Relaxed structures from a DFT study of an O vacancy near the interface of SiO2 on Si(110)

They can include metastable forms and reference structures, such as a clean host or a free molecule. Learned potentials proposed many of the starting structures, and made any amorphous part.

A periodic cell (H6O72Si152, charge +2), relaxed in r2SCAN:
230
Lattice="10.8886 0 0 0 11.5491 0 -0.1241 0.8352 31.0585" pbc="T T T"
Si 1.443 4.024 0.545
Si 1.531 0.277 0.608
Si 7.958 6.089 0.633
Si 2.904 2.195 0.739
Si 1.585 7.872 0.732
Si 8.028 9.971 0.742
Si 2.843 5.92 0.799
Si 6.663 8.038 0.776
Si 2.806 9.871 0.812
Si 6.564 0.223 0.86
Si 6.684 4.141 0.865
Si 7.831 2.155 1.094
Si 9.51 6.026 2.448
Si 0.039 0.247 2.499
Si 0.021 4.109 2.473
Si 10.87 7.947 2.483
Si 9.565 2.171 2.616
Si 9.514 9.893 2.569
Si 4.129 5.99 2.737
Si 5.34 0.261 2.83
Si 4.023 2.189 2.785
Si 5.433 4.049 2.842
Si 5.42 7.97 2.75
Si 4.045 9.866 2.78
Si 1.304 0.251 4.527
Si 1.299 4.119 4.499
Si 8.206 6.029 4.473
Si 1.302 7.946 4.49
Si 8.197 9.875 4.546
Si 6.833 0.247 4.62
Si 2.63 2.187 4.633
Si 8.189 2.167 4.592
Si 6.866 4.103 4.648
Si 2.677 6.025 4.576
Si 6.843 7.95 4.596
Si 2.645 9.871 4.626
Si 9.512 6.035 6.444
Si -0.011 0.244 6.485
Si 5.425 0.252 6.511
Si 4.066 2.185 6.503
Si 9.543 2.175 6.508
Si -0.019 4.117 6.457
Si 5.434 4.109 6.52
Si 4.067 6.035 6.485
Si -0.013 7.946 6.46
Si 5.44 7.953 6.498
Si 4.063 9.872 6.51
Si 9.521 9.874 6.487
Si 1.366 0.252 8.404
Si 6.788 0.253 8.426
Si 2.714 2.185 8.424
Si 8.141 2.182 8.407
Si 1.358 4.112 8.38
Si 6.789 4.111 8.434
Si 2.718 6.036 8.411
Si 8.144 6.038 8.374
Si 1.356 7.956 8.394
Si 6.783 7.958 8.432
Si 2.72 9.875 8.441
Si 8.148 9.876 8.406
Si 4.072 2.184 10.344
Si 9.521 2.183 10.316
Si -0.015 4.115 10.3
Si 4.075 6.039 10.335
Si 9.515 6.04 10.291
Si -0.007 7.959 10.325
Si 9.522 9.881 10.319
Si -0.01 11.805 10.323
Si 5.428 11.806 10.348
Si 5.428 4.111 10.352
Si 5.435 7.961 10.367
Si 4.073 9.88 10.369
Si 2.692 2.186 12.25
Si 8.152 2.184 12.235
Si 1.346 4.121 12.225
Si 2.71 6.044 12.246
Si 8.158 6.043 12.218
Si 8.17 9.885 12.247
Si 6.801 4.115 12.259
Si 1.348 7.967 12.267
Si 6.801 7.973 12.292
Si 2.71 9.888 12.292
Si 1.343 11.805 12.258
Si 6.803 11.801 12.254
Si 4.081 2.174 14.143
Si 9.532 2.187 14.136
Si -0.014 4.115 14.145
Si 4.098 6.062 14.147
Si 9.517 6.052 14.13
Si 5.421 4.105 14.169
Si -0.009 7.97 14.203
Si 5.432 7.987 14.229
Si 4.053 9.897 14.239
Si 9.513 9.885 14.18
Si -0.013 11.809 14.187
Si 5.431 11.815 14.167
Si 1.47 4.102 15.974
Si 8.089 6.045 15.991
Si 2.724 6.063 16.035
Si 2.776 2.157 16.083
Si 8.217 2.199 16.068
Si 6.792 4.094 16.075
Si 8.096 9.904 16.063
Si 1.328 11.843 16.132
Si 6.798 11.85 16.077
Si 1.316 7.965 16.168
Si 6.732 7.984 16.208
Si 2.681 9.896 16.185
Si 9.518 5.943 17.81
Si 0.185 4.191 17.877
Si 4.123 2.178 18.026
Si 9.639 2.336 17.976
Si 5.448 4.113 18.022
Si 4.035 5.995 17.971
Si 10.699 7.961 18.019
Si 9.431 9.955 17.97
Si 5.469 11.8 18.018
Si -0.043 11.822 18.077
Si 5.301 7.938 18.166
Si 4.013 9.968 18.16
O 8.578 5.543 19.113
H 3.215 2.182 19.213
O 8.617 2.79 19.198
O 1.019 4.336 19.31
O 3.078 5.998 19.311
O 8.516 10.05 19.348
O 6.447 11.725 19.346
O 6.366 4.137 19.4
O 0.88 11.608 19.429
O 3.143 10.251 19.545
O 6.065 7.674 19.628
Si 7.949 4.177 19.719
Si 1.91 5.352 20.21
Si 0.279 7.921 20.312
Si 7.443 10.84 20.254
Si 1.79 10.639 20.357
O 1.019 6.557 20.815
O 1.063 9.263 20.781
H 9.836 7.952 20.948
Si 6.091 8.214 21.141
O 6.651 9.729 21.128
O 8.244 4.238 21.283
O 8.146 11.856 21.3
O 2.557 4.548 21.445
O 2.033 11.429 21.743
O 4.617 8.278 21.837
O 6.953 7.246 22.14
O 3.18 2.115 22.282
O 5.02 4.023 22.36
Si 3.426 3.704 22.474
O 6.688 2.047 22.724
Si 8.755 4.655 22.73
Si 7.76 0.849 22.767
Si 2.176 1.005 22.879
O 9.189 6.221 22.867
O 10.026 3.753 23.145
Si 8.085 7.329 23.305
O 0.788 1.697 23.358
Si 6.152 3.421 23.366
Si 4.429 8.376 23.434
O 9.107 1.292 23.528
O 8.371 8.925 23.5
O 7.045 11.236 23.614
O 7.434 4.372 23.655
O 3.159 9.276 23.837
Si 10.29 2.329 23.862
O 2.981 4.01 24.019
O 4.128 6.89 24.033
O 5.756 9.021 24.142
Si 7.197 9.781 24.244
O 2.799 11.855 24.221
O 5.391 3.211 24.8
Si 2.526 10.38 24.817
O 7.77 6.915 24.867
O 0.958 10.033 24.956
Si 3.943 3.733 25.298
H 0.342 10.666 25.327
O 10.245 2.58 25.481
Si 3.54 6.592 25.506
O 1.923 6.746 25.577
O 7.541 10.005 25.825
O 9.199 4.952 25.948
O 10.2 7.301 26.041
O 4.033 5.163 26.069
Si 8.775 6.505 26.059
H 5.874 11.906 26.223
O 3.304 2.631 26.28
O 3.262 10.224 26.299
O 4.209 7.713 26.48
Si 9.486 3.498 26.566
Si 0.774 7.052 26.671
Si 6.625 10.831 26.879
O 8.038 2.89 27.032
Si 4.155 9.172 27.101
O 7.992 6.821 27.441
O 1.355 1.301 27.51
O 1.215 8.39 27.485
O 5.569 9.755 27.533
Si 2.61 2.3 27.677
O 0.764 5.882 27.782
O 10.367 3.63 27.936
O 7.463 11.423 28.111
O 10.013 11.844 28.284
O 2.085 3.665 28.385
Si 7.41 3.131 28.508
Si 0.7 4.487 28.575
O 3.637 1.501 28.659
O 5.833 2.834 28.666
O 3.514 8.756 28.692
Si 0.672 12.005 28.701
Si 7.362 6.318 28.82
Si 1.738 9.049 28.824
O 1.519 10.623 28.789
O 7.542 4.699 28.918
O 5.79 6.868 28.901
Si 8.607 12.01 29.063
O 8.223 2.029 29.444
Si 4.756 2.121 29.64
Si 4.693 7.772 29.681
O 8.223 6.919 30.066
O 0.698 1.165 30.16
O 0.492 4.785 30.16
O 1.087 8.454 30.153
O 8.737 11.114 30.403
O 5.521 1.008 30.538
O 3.664 6.842 30.468
O 5.444 8.877 30.56
O 3.985 3.124 30.652
H 3.621 10.687 30.718
H 5.602 4.892 30.802

A periodic cell (H6O72Si152, charge +1, net moment 1 μB), relaxed in r2SCAN:
230
Lattice="10.8886 0 0 0 11.5491 0 -0.1241 0.8352 31.0585" pbc="T T T"
Si 1.43 4.026 0.547
Si 1.521 0.28 0.594
Si 7.933 6.078 0.64
Si 2.898 2.201 0.727
Si 1.579 7.88 0.739
Si 8.013 10.002 0.739
Si 2.829 5.924 0.809
Si 6.67 8.05 0.774
Si 2.802 9.88 0.813
Si 6.61 0.301 0.851
Si 7.962 2.201 0.926
Si 6.682 4.124 0.905
Si 9.506 6.031 2.44
Si 0.025 0.277 2.49
Si 0.003 4.099 2.475
Si 10.858 7.958 2.487
Si 9.527 2.179 2.623
Si 9.512 9.906 2.558
Si 5.404 7.988 2.739
Si 5.35 0.282 2.786
Si 4.021 2.206 2.776
Si 5.405 4.09 2.826
Si 4.102 6.011 2.757
Si 4.045 9.895 2.78
Si 1.292 0.264 4.516
Si 1.288 4.131 4.494
Si 8.19 6.033 4.462
Si 1.283 7.965 4.498
Si 8.184 9.893 4.532
Si 6.826 0.27 4.597
Si 2.622 2.199 4.617
Si 8.204 2.179 4.585
Si 6.851 4.101 4.631
Si 2.648 6.05 4.582
Si 6.835 7.961 4.581
Si 2.634 9.886 4.618
Si 9.497 6.043 6.433
Si 5.421 0.265 6.49
Si 10.859 0.261 6.473
Si 4.056 2.195 6.49
Si 9.518 2.188 6.516
Si 5.428 4.118 6.504
Si 10.854 4.124 6.45
Si 4.058 6.044 6.478
Si 5.431 7.964 6.485
Si 10.852 7.963 6.457
Si 4.056 9.885 6.5
Si 9.503 9.89 6.479
Si 1.351 0.261 8.39
Si 6.772 0.266 8.416
Si 2.702 2.193 8.409
Si 8.132 2.192 8.414
Si 1.345 4.122 8.371
Si 6.774 4.118 8.426
Si 2.707 6.045 8.402
Si 8.131 6.045 8.363
Si 1.343 7.965 8.383
Si 6.772 7.967 8.419
Si 2.708 9.885 8.428
Si 8.132 9.89 8.396
Si 4.056 2.192 10.333
Si 9.507 2.19 10.318
Si -0.027 4.121 10.291
Si 5.414 4.119 10.342
Si 4.061 6.047 10.326
Si 9.502 6.047 10.281
Si -0.019 7.967 10.314
Si 9.509 9.888 10.308
Si -0.022 11.813 10.312
Si 5.414 11.814 10.337
Si 5.422 7.969 10.354
Si 4.059 9.888 10.358
Si 2.679 2.191 12.24
Si 8.141 2.188 12.234
Si 1.332 4.125 12.217
Si 6.788 4.119 12.25
Si 2.696 6.049 12.237
Si 8.145 6.048 12.208
Si 8.158 9.891 12.235
Si 1.33 11.809 12.248
Si 6.789 11.805 12.244
Si 1.334 7.971 12.258
Si 6.788 7.978 12.279
Si 2.697 9.892 12.283
Si 4.067 2.175 14.134
Si 9.518 2.187 14.134
Si -0.027 4.116 14.138
Si 4.085 6.064 14.137
Si 9.503 6.053 14.122
Si 5.408 4.106 14.158
Si -0.023 7.971 14.194
Si 5.419 7.989 14.216
Si 4.04 9.898 14.229
Si 9.5 9.887 14.17
Si -0.024 11.81 14.178
Si 5.419 11.816 14.158
Si 1.457 4.1 15.967
Si 8.078 6.044 15.985
Si 2.712 6.061 16.025
Si 2.764 2.155 16.075
Si 8.205 2.196 16.066
Si 6.78 4.091 16.064
Si 8.084 9.903 16.054
Si 1.316 11.841 16.124
Si 6.782 11.847 16.073
Si 1.304 7.964 16.157
Si 6.719 7.982 16.193
Si 2.67 9.894 16.178
Si 9.506 5.936 17.805
Si 0.175 4.186 17.871
Si 4.111 2.174 18.018
Si 9.627 2.331 17.972
Si 5.438 4.108 18.008
Si 4.025 5.99 17.958
Si 10.688 7.956 18.008
Si 9.417 9.95 17.96
Si 5.453 11.792 18.015
Si -0.056 11.816 18.067
Si 5.295 7.931 18.15
Si 3.998 9.957 18.154
O 8.573 5.535 19.115
H 3.205 2.184 19.207
O 8.61 2.784 19.2
O 1.01 4.33 19.306
O 3.073 5.99 19.302
O 8.505 10.043 19.343
O 6.43 11.714 19.346
O 6.355 4.133 19.387
O 0.864 11.595 19.423
O 3.121 10.226 19.542
O 6.076 7.661 19.604
Si 7.936 4.17 19.714
Si 1.909 5.341 20.203
Si 7.429 10.828 20.249
Si 0.269 7.905 20.297
Si 1.77 10.624 20.351
O 1.021 6.55 20.809
O 1.033 9.254 20.79
H 9.826 7.922 20.936
Si 6.093 8.189 21.121
O 6.641 9.71 21.119
O 8.213 4.229 21.281
O 8.133 11.841 21.296
O 2.561 4.533 21.433
O 2.007 11.41 21.741
O 4.614 8.232 21.806
O 6.963 7.224 22.115
O 3.18 2.093 22.255
O 5.021 3.997 22.354
Si 3.425 3.682 22.462
O 6.688 2.025 22.741
Si 8.746 4.63 22.726
Si 7.76 0.827 22.772
Si 2.175 0.993 22.87
O 9.19 6.194 22.858
O 10.014 3.718 23.116
O 0.791 1.692 23.34
Si 8.085 7.302 23.291
Si 6.147 3.402 23.372
Si 4.425 8.348 23.403
O 9.116 1.259 23.519
O 8.39 8.9 23.472
O 7.05 11.203 23.606
O 7.429 4.354 23.658
O 3.175 9.284 23.788
Si 10.29 2.306 23.86
O 2.971 3.977 24.003
O 4.091 6.873 24.008
O 5.767 8.974 24.092
Si 7.201 9.743 24.224
O 2.799 11.831 24.2
H 0.381 9.84 24.308
O 5.378 3.201 24.799
Si 2.524 10.357 24.802
O 7.766 6.906 24.853
O 0.957 10.055 25.045
Si 3.924 3.715 25.294
O 10.245 2.588 25.465
Si 3.507 6.581 25.487
O 1.89 6.744 25.555
O 7.531 9.933 25.802
O 9.228 4.968 25.922
O 4.001 5.152 26.047
O 10.186 7.327 26.029
Si 8.77 6.51 26.059
H 5.916 11.87 26.208
O 3.292 2.616 26.276
O 3.232 10.196 26.283
Si 9.476 3.506 26.547
O 4.183 7.699 26.451
Si 0.754 7.051 26.67
Si 6.633 10.771 26.864
O 8.009 2.923 26.96
Si 4.124 9.146 27.098
O 7.982 6.813 27.435
O 1.348 1.3 27.504
O 1.218 8.37 27.491
O 5.545 9.723 27.499
Si 2.6 2.293 27.682
O 0.732 5.868 27.759
O 10.346 3.623 27.924
O 7.486 11.303 28.1
O 10.025 11.777 28.263
O 2.07 3.669 28.366
Si 7.397 3.112 28.457
O 5.815 2.835 28.624
Si 0.679 4.478 28.571
O 3.631 1.504 28.662
O 3.507 8.735 28.684
Si 0.674 11.98 28.683
Si 7.35 6.296 28.82
Si 1.734 9.04 28.83
O 1.553 10.616 28.772
O 7.538 4.679 28.875
O 5.777 6.854 28.883
Si 8.616 11.953 29.031
O 8.216 1.97 29.311
Si 4.76 2.132 29.636
Si 4.698 7.755 29.689
O 0.693 1.146 30.14
O 0.487 4.792 30.15
O 8.203 6.897 30.065
O 1.069 8.463 30.156
O 8.744 11.105 30.399
O 5.545 1.038 30.529
O 3.658 6.842 30.478
O 5.452 8.871 30.546
O 3.977 3.139 30.635
H 3.625 10.685 30.725
H 5.641 4.934 30.799

A periodic cell (H6O72Si152, charge +2), relaxed in HSE06:
230
Lattice="10.8886 0 0 0 11.5491 0 -0.1241 0.8352 31.0585" pbc="T T T"
Si 1.53 0.271 0.628
Si 1.444 4.026 0.556
Si 7.956 6.093 0.646
Si 2.897 2.193 0.761
Si 2.844 5.923 0.811
Si 1.587 7.877 0.757
Si 6.652 8.036 0.792
Si 2.808 9.872 0.843
Si 8.016 9.969 0.756
Si 6.546 0.215 0.878
Si 6.683 4.145 0.884
Si 7.814 2.151 1.14
Si 0.038 0.242 2.514
Si 0.019 4.115 2.481
Si 9.506 6.029 2.462
Si 10.866 7.949 2.499
Si 9.575 2.171 2.634
Si 9.509 9.893 2.579
Si 4.127 5.986 2.75
Si 5.333 0.26 2.85
Si 4.021 2.19 2.801
Si 5.415 7.968 2.766
Si 4.044 9.864 2.806
Si 5.433 4.048 2.859
Si 1.303 0.251 4.537
Si 1.296 4.121 4.506
Si 8.204 6.03 4.483
Si 1.298 7.946 4.502
Si 6.835 0.247 4.629
Si 2.626 2.189 4.642
Si 8.187 2.168 4.597
Si 2.673 6.027 4.583
Si 6.842 7.949 4.606
Si 2.64 9.87 4.643
Si 8.195 9.875 4.554
Si 6.867 4.104 4.661
Si 9.511 6.036 6.45
Si -0.015 0.245 6.489
Si 5.424 0.254 6.515
Si 4.064 2.186 6.507
Si 9.543 2.176 6.512
Si -0.021 4.119 6.46
Si 5.432 4.111 6.524
Si 4.066 6.035 6.489
Si -0.016 7.948 6.467
Si 5.438 7.954 6.504
Si 4.064 9.873 6.518
Si 9.52 9.875 6.492
Si 1.365 0.254 8.403
Si 6.787 0.256 8.427
Si 2.713 2.186 8.423
Si 8.14 2.184 8.406
Si 1.358 4.114 8.379
Si 6.788 4.112 8.435
Si 2.717 6.037 8.411
Si 8.141 6.039 8.374
Si 1.357 7.957 8.394
Si 6.783 7.959 8.433
Si 2.719 9.877 8.443
Si 8.145 9.879 8.406
Si 4.072 2.187 10.34
Si 9.521 2.186 10.311
Si -0.017 4.118 10.294
Si 5.426 4.114 10.348
Si 4.075 6.041 10.331
Si 9.515 6.043 10.286
Si -0.008 7.962 10.32
Si 9.522 9.883 10.315
Si -0.012 11.808 10.318
Si 5.428 11.809 10.345
Si 5.434 7.964 10.365
Si 4.074 9.883 10.366
Si 2.689 2.189 12.239
Si 8.152 2.187 12.225
Si 1.346 4.124 12.216
Si 6.803 4.119 12.249
Si 2.708 6.047 12.238
Si 8.157 6.047 12.208
Si 8.17 9.888 12.239
Si 1.344 11.806 12.247
Si 6.805 11.803 12.246
Si 1.349 7.97 12.258
Si 6.803 7.976 12.285
Si 2.709 9.891 12.285
Si 4.083 2.177 14.126
Si 9.536 2.188 14.121
Si -0.013 4.119 14.133
Si 4.099 6.067 14.135
Si 9.519 6.056 14.115
Si 5.419 4.109 14.152
Si -0.008 7.973 14.19
Si 5.432 7.991 14.217
Si 4.054 9.899 14.228
Si 9.514 9.886 14.169
Si -0.012 11.811 14.172
Si 5.431 11.817 14.154
Si 8.22 2.2 16.049
Si 1.478 4.105 15.954
Si 6.8 4.095 16.046
Si 2.728 6.068 16.022
Si 8.088 6.051 15.97
Si 8.093 9.906 16.048
Si 2.781 2.16 16.062
Si 1.335 11.847 16.109
Si 6.798 11.853 16.061
Si 1.316 7.968 16.152
Si 6.729 7.986 16.195
Si 2.68 9.899 16.17
Si 9.52 5.944 17.784
Si 9.648 2.343 17.95
Si 0.191 4.198 17.853
Si 4.134 2.18 17.999
Si 5.465 4.108 17.991
Si 4.048 5.986 17.953
Si 10.691 7.968 17.994
Si 9.429 9.967 17.951
Si -0.039 11.829 18.046
Si 5.468 11.797 18.001
Si 4.005 9.97 18.147
Si 5.298 7.939 18.156
O 8.589 5.536 19.087
H 3.23 2.192 19.186
O 8.639 2.792 19.179
O 1.018 4.346 19.287
O 3.107 5.957 19.298
O 8.532 10.081 19.337
O 6.44 11.715 19.33
O 6.385 4.127 19.364
O 0.877 11.614 19.4
O 3.132 10.258 19.529
O 6.067 7.683 19.615
Si 7.963 4.173 19.695
Si 1.921 5.344 20.19
Si 7.444 10.848 20.241
Si 0.288 7.92 20.279
Si 1.777 10.648 20.334
O 1.053 6.571 20.778
O 1.048 9.273 20.758
H 9.854 7.93 20.932
Si 6.107 8.214 21.128
O 6.667 9.725 21.11
O 8.25 4.24 21.259
O 8.122 11.866 21.298
O 2.539 4.536 21.436
O 1.987 11.431 21.73
O 4.639 8.266 21.829
O 6.975 7.259 22.131
O 3.148 2.106 22.276
O 4.996 3.993 22.348
Si 3.403 3.691 22.467
Si 8.737 4.645 22.715
Si 7.746 0.838 22.774
O 6.672 2.031 22.753
Si 2.141 1.002 22.871
O 9.183 6.207 22.866
O 9.988 3.733 23.151
O 0.76 1.7 23.348
Si 8.088 7.317 23.312
Si 6.129 3.414 23.361
Si 4.447 8.375 23.422
O 9.093 1.272 23.532
O 8.397 8.91 23.525
O 7.403 4.38 23.62
O 7.049 11.211 23.612
O 3.198 9.309 23.8
Si 10.265 2.315 23.874
O 2.967 4.004 24.01
O 4.105 6.907 24.034
O 5.782 8.989 24.13
O 2.753 11.837 24.204
Si 7.208 9.765 24.255
H 0.377 9.852 24.301
O 5.375 3.226 24.799
Si 2.512 10.362 24.804
O 7.776 6.904 24.872
O 0.955 10.023 25.045
Si 3.924 3.742 25.292
O 10.22 2.582 25.486
Si 3.527 6.609 25.509
O 1.913 6.769 25.592
O 7.526 9.993 25.835
O 9.186 4.948 25.967
O 4.012 5.174 26.055
Si 8.77 6.499 26.075
O 10.194 7.294 26.057
H 5.903 11.932 26.209
O 3.289 2.646 26.281
O 3.219 10.204 26.291
O 4.206 7.722 26.483
Si 9.48 3.496 26.582
Si 0.767 7.055 26.694
Si 6.624 10.845 26.877
O 8.038 2.898 27.068
Si 4.134 9.18 27.102
O 1.355 1.315 27.542
O 7.983 6.814 27.454
O 1.202 8.378 27.523
O 5.536 9.795 27.52
Si 2.609 2.311 27.685
O 0.762 5.877 27.789
O 10.371 3.633 27.944
O 7.463 11.428 28.111
O 10.008 11.857 28.321
O 2.09 3.676 28.391
Si 7.41 3.139 28.54
Si 0.703 4.487 28.585
O 3.65 1.522 28.657
O 5.834 2.855 28.701
O 3.51 8.759 28.697
Si 0.67 12.006 28.715
Si 7.358 6.322 28.839
Si 1.732 9.055 28.844
O 1.518 10.626 28.8
O 5.789 6.874 28.918
O 7.542 4.705 28.953
Si 8.596 12.012 29.078
O 8.208 2.028 29.477
Si 4.751 2.135 29.657
Si 4.689 7.778 29.69
O 8.217 6.926 30.082
O 0.707 1.149 30.184
O 0.502 4.784 30.17
O 1.092 8.473 30.181
O 8.705 11.107 30.412
O 3.662 6.854 30.482
O 5.511 1.022 30.558
O 5.441 8.877 30.572
O 3.97 3.124 30.671
H 5.599 4.877 30.824
H 3.624 10.684 30.751

A periodic cell (H6O72Si152, charge +1, net moment 1 μB), relaxed in HSE06:
230
Lattice="10.8886 0 0 0 11.5491 0 -0.1241 0.8352 31.0585" pbc="T T T"
Si 7.932 2.144 0.636
Si 1.494 4.029 0.598
Si 1.514 0.251 0.658
Si 7.891 6.067 0.655
Si 6.649 0.176 0.796
Si 2.906 2.155 0.794
Si 2.851 5.946 0.83
Si 1.573 7.884 0.764
Si 8.068 9.864 0.766
Si 6.652 4.096 0.879
Si 6.618 8.019 0.866
Si 2.807 9.866 0.873
Si 9.493 6.015 2.44
Si -0.001 0.261 2.507
Si 9.486 2.161 2.46
Si -0.007 4.079 2.462
Si 10.853 7.937 2.508
Si 9.511 9.88 2.613
Si 5.416 0.227 2.777
Si 4.068 2.152 2.807
Si 5.42 4.06 2.83
Si 4.114 5.983 2.78
Si 5.384 7.962 2.82
Si 4.057 9.881 2.823
Si 1.283 0.255 4.522
Si 8.204 2.164 4.49
Si 1.284 4.095 4.484
Si 8.197 6.013 4.47
Si 1.294 7.94 4.502
Si 6.842 0.249 4.611
Si 2.637 2.171 4.625
Si 6.858 4.084 4.632
Si 2.643 6.015 4.585
Si 6.846 7.939 4.624
Si 2.626 9.878 4.635
Si 8.19 9.871 4.572
Si 9.515 2.174 6.448
Si 10.861 4.101 6.442
Si 9.51 6.025 6.433
Si 5.422 0.253 6.492
Si 10.859 0.251 6.475
Si 4.058 2.18 6.5
Si 5.431 4.101 6.502
Si 4.057 6.021 6.478
Si -0.024 7.945 6.461
Si 5.424 7.947 6.504
Si 4.056 9.874 6.508
Si 9.517 9.872 6.5
Si 1.353 0.255 8.389
Si 6.776 0.256 8.41
Si 2.706 2.183 8.415
Si 8.135 2.182 8.365
Si 1.346 4.107 8.366
Si 6.779 4.108 8.418
Si 2.709 6.029 8.401
Si 8.135 6.034 8.358
Si 1.352 7.952 8.384
Si 6.774 7.954 8.428
Si 2.71 9.878 8.432
Si 8.133 9.878 8.403
Si 4.062 2.186 10.332
Si 9.506 2.184 10.281
Si -0.028 4.115 10.28
Si 5.42 4.113 10.335
Si 4.065 6.038 10.322
Si 9.505 6.042 10.274
Si -0.016 7.961 10.308
Si 9.512 9.882 10.309
Si -0.022 11.808 10.304
Si 5.42 11.809 10.331
Si 5.424 7.962 10.357
Si 4.064 9.884 10.357
Si 2.679 2.191 12.231
Si 8.144 2.188 12.203
Si 1.333 4.125 12.204
Si 6.793 4.12 12.239
Si 2.697 6.047 12.228
Si 8.149 6.048 12.199
Si 1.338 7.971 12.248
Si 8.161 9.889 12.233
Si 1.332 11.808 12.234
Si 6.794 11.804 12.236
Si 6.792 7.977 12.277
Si 2.699 9.893 12.277
Si 4.072 2.18 14.118
Si 9.523 2.19 14.101
Si -0.025 4.122 14.123
Si 5.41 4.112 14.143
Si 4.087 6.069 14.126
Si 9.507 6.06 14.11
Si 5.42 11.82 14.145
Si -0.017 7.976 14.182
Si 5.419 7.995 14.207
Si 4.041 9.903 14.223
Si 9.503 9.89 14.165
Si -0.021 11.814 14.16
Si 1.469 4.109 15.944
Si 8.206 2.204 16.028
Si 6.787 4.1 16.04
Si 2.72 6.071 16.017
Si 8.072 6.058 15.965
Si 8.076 9.911 16.042
Si 2.775 2.165 16.058
Si 1.307 7.973 16.145
Si 1.328 11.852 16.096
Si 6.781 11.857 16.057
Si 6.708 7.993 16.187
Si 2.673 9.904 16.172
Si 0.177 4.205 17.837
Si 9.505 5.949 17.777
Si 9.635 2.347 17.923
Si 9.415 9.975 17.941
Si 4.127 2.19 17.998
Si 5.461 4.117 17.992
Si 4.037 5.992 17.951
Si 10.676 7.975 17.981
Si -0.053 11.836 18.023
Si 5.46 11.805 18.006
Si 5.284 7.949 18.154
Si 3.986 9.986 18.163
O 8.588 5.535 19.09
H 3.222 2.205 19.185
O 8.619 2.786 19.151
O 0.996 4.354 19.276
O 3.093 5.957 19.294
O 8.534 10.099 19.338
O 6.434 11.721 19.335
O 6.38 4.137 19.368
O 0.851 11.627 19.386
O 3.112 10.293 19.546
O 6.081 7.684 19.596
Si 7.962 4.167 19.688
Si 1.898 5.352 20.18
Si 7.44 10.856 20.245
Si 0.267 7.931 20.264
Si 1.743 10.67 20.337
O 1.026 9.284 20.746
O 1.034 6.584 20.763
H 9.834 7.939 20.919
Si 6.111 8.207 21.113
O 6.666 9.721 21.102
O 8.281 4.204 21.248
O 8.114 11.87 21.31
O 2.502 4.547 21.433
O 1.896 11.458 21.739
O 4.632 8.25 21.791
O 6.97 7.25 22.12
O 3.071 2.116 22.282
O 4.955 3.975 22.324
Si 3.359 3.696 22.465
O 6.648 2.035 22.742
Si 8.718 4.643 22.712
Si 7.722 0.843 22.784
O 9.175 6.203 22.836
Si 2.072 1.013 22.896
O 9.952 3.742 23.212
Si 6.094 3.419 23.342
Si 8.087 7.311 23.303
O 0.712 1.712 23.432
Si 4.432 8.365 23.384
O 8.383 8.91 23.495
O 9.051 1.282 23.569
O 7.357 4.403 23.581
O 7.015 11.209 23.603
O 3.185 9.308 23.742
Si 10.21 2.329 23.953
O 2.944 4.026 24.007
O 4.094 6.899 24.001
O 5.768 8.975 24.088
H 0.374 9.77 24.209
Si 7.187 9.756 24.229
O 2.72 11.824 24.195
O 5.348 3.232 24.78
Si 2.482 10.334 24.763
O 7.805 6.895 24.862
O 0.922 9.982 24.966
Si 3.903 3.753 25.287
Si 3.539 6.624 25.492
O 10.121 2.604 25.557
O 1.934 6.825 25.587
O 7.509 9.956 25.802
O 4.009 5.187 26.041
O 10.235 7.209 26.045
O 9.013 4.931 26.144
Si 8.756 6.522 26.117
O 3.173 10.174 26.247
O 3.257 2.658 26.263
O 4.241 7.741 26.437
H 6.189 12.061 26.432
Si 9.471 3.499 26.735
Si 0.804 7.087 26.713
Si 6.716 10.794 26.941
Si 4.119 9.187 27.073
O 8.182 2.81 27.446
O 8.013 7.083 27.441
O 1.174 8.452 27.516
O 5.488 9.858 27.472
O 1.367 1.358 27.602
Si 2.65 2.33 27.708
O 0.909 5.944 27.834
O 10.514 3.711 27.951
O 7.639 11.032 28.232
O 10.186 11.485 28.313
O 2.2 3.711 28.427
O 3.738 1.532 28.606
Si 0.826 4.543 28.619
O 7.306 4.956 28.695
O 3.509 8.758 28.672
Si 0.765 11.953 28.75
Si 7.463 3.361 28.791
Si 7.304 6.547 28.78
O 5.753 7.101 28.842
Si 1.762 9.08 28.849
O 1.752 10.664 28.836
O 5.957 2.812 28.886
Si 9.023 10.508 28.887
Si 4.796 2.062 29.704
Si 4.655 7.871 29.721
O 8.332 2.969 30.109
O 8.155 7.01 30.083
O 0.712 1.113 30.2
O 0.589 4.831 30.19
O 1.082 8.518 30.173
O 3.654 6.899 30.487
O 8.934 10.662 30.499
O 5.484 0.876 30.557
O 5.393 8.936 30.65
O 3.98 3.03 30.708
H 5.559 4.989 30.814
H 3.619 10.68 30.784
